Relaxed structures: Si/Si0.6875Ge0.3125 on Ge(110)

Each layer is strained to the substrate's lattice, and an alloy is one quasirandom cell.

A superlattice of the two layers (Ge20Si108), relaxed in r2SCAN:
128
Lattice="7.9903 0 0 0 11.3 0 0 0 30.4783" pbc="T T T"
Si 0.001 5.661 0.95
Si 6.002 9.897 0.948
Si 1.991 4.279 0.981
Si 5.999 4.28 0.983
Si 3.995 5.631 0.992
Si 1.989 9.896 0.954
Si 0.003 11.277 0.967
Si 3.993 11.251 0.97
Si 0 1.434 2.846
Si 3.996 1.43 2.835
Si 1.996 2.812 2.846
Si 5.995 2.813 2.848
Si -0.001 7.085 2.848
Si 1.996 8.456 2.845
Si 5.995 8.459 2.843
Si 3.996 7.083 2.861
Si 1.999 4.253 4.737
Si 5.992 4.253 4.74
Si 0 5.632 4.73
Si 3.996 5.635 4.743
Si 1.999 9.909 4.729
Si 5.993 9.909 4.729
Si 0.001 11.289 4.734
Si 3.996 11.291 4.731
Si 0.001 1.43 6.624
Si 3.996 1.43 6.624
Si 1.998 2.811 6.625
Si 5.993 2.81 6.627
Si 0.001 7.08 6.617
Si 3.996 7.081 6.625
Si 1.998 8.463 6.62
Si 5.993 8.463 6.619
Si 1.998 4.256 8.511
Si 5.993 4.256 8.513
Si 0 5.637 8.507
Si 3.996 5.637 8.511
Si 1.998 9.905 8.512
Si 5.994 9.905 8.512
Si 0.001 11.286 8.513
Si 3.996 11.287 8.514
Si 0.001 1.43 10.402
Si 3.995 1.432 10.403
Si 1.997 2.813 10.4
Si 5.994 2.813 10.402
Si 0 7.079 10.398
Si 3.996 7.08 10.397
Si 1.998 8.46 10.402
Si 5.993 8.461 10.402
Si 1.999 4.255 12.289
Si 5.992 4.256 12.291
Si 0.001 5.637 12.288
Si 3.995 5.637 12.282
Si 2 9.904 12.293
Si 5.991 9.907 12.291
Si 0.001 11.285 12.29
Si 3.995 11.285 12.29
Si 0 1.43 14.176
Si 3.996 1.42 14.183
Si 2.001 2.802 14.171
Si 5.99 2.801 14.173
Si 3.998 7.078 14.168
Si 7.988 7.1 14.161
Si 2.001 8.464 14.187
Si 5.99 8.465 14.182
Si 2.023 4.244 16.048
Si 3.999 5.616 16.035
Si 5.966 4.219 16.071
Ge 7.987 5.633 16.083
Si 1.992 9.914 16.077
Si 5.998 9.905 16.078
Si 3.998 11.28 16.081
Si 7.987 11.285 16.061
Ge 3.99 7.102 17.936
Si 4.017 1.386 17.996
Si 7.967 1.409 17.953
Ge 1.998 2.798 17.981
Si 5.991 2.777 17.955
Si 0.005 7.109 18.004
Si 1.973 8.494 17.979
Si 6.017 8.485 17.986
Ge 6.033 4.247 19.872
Si 1.957 4.266 19.899
Ge 3.969 5.632 19.896
Si 0.024 5.691 19.904
Si 2.015 9.877 19.905
Si 5.975 9.871 19.91
Si 3.999 11.241 19.881
Ge 7.985 11.278 19.903
Ge 3.99 1.368 21.826
Ge 1.967 2.824 21.831
Si 0.001 7.107 21.816
Si 1.975 8.494 21.841
Si 6.016 8.486 21.837
Si 0.002 1.389 21.861
Ge 6.02 2.799 21.855
Ge 3.995 7.099 21.861
Si 5.972 4.243 23.779
Si 2.016 4.266 23.757
Si 3.997 5.611 23.756
Ge 7.987 5.658 23.764
Si 1.983 9.905 23.759
Si 6.007 9.896 23.755
Si 3.995 11.244 23.776
Si -0.001 11.277 23.755
Si 7.966 1.412 25.637
Si 5.992 2.777 25.641
Ge 3.99 7.105 25.643
Si 4.018 1.383 25.668
Ge 1.997 2.797 25.668
Si 0.004 7.114 25.694
Si 1.971 8.49 25.662
Si 6.019 8.483 25.667
Ge 6.033 4.243 27.562
Si 1.957 4.263 27.588
Ge 3.97 5.628 27.598
Si 0.023 5.686 27.586
Si 2.013 9.881 27.58
Si 5.976 9.872 27.587
Si 4 11.247 27.562
Ge 7.985 11.282 27.587
Si 0.004 1.389 29.549
Ge 3.99 1.378 29.506
Ge 1.964 2.832 29.526
Si 0.004 7.087 29.513
Si 1.972 8.493 29.514
Si 6.019 8.483 29.514
Ge 6.024 2.806 29.55
Ge 3.992 7.102 29.559
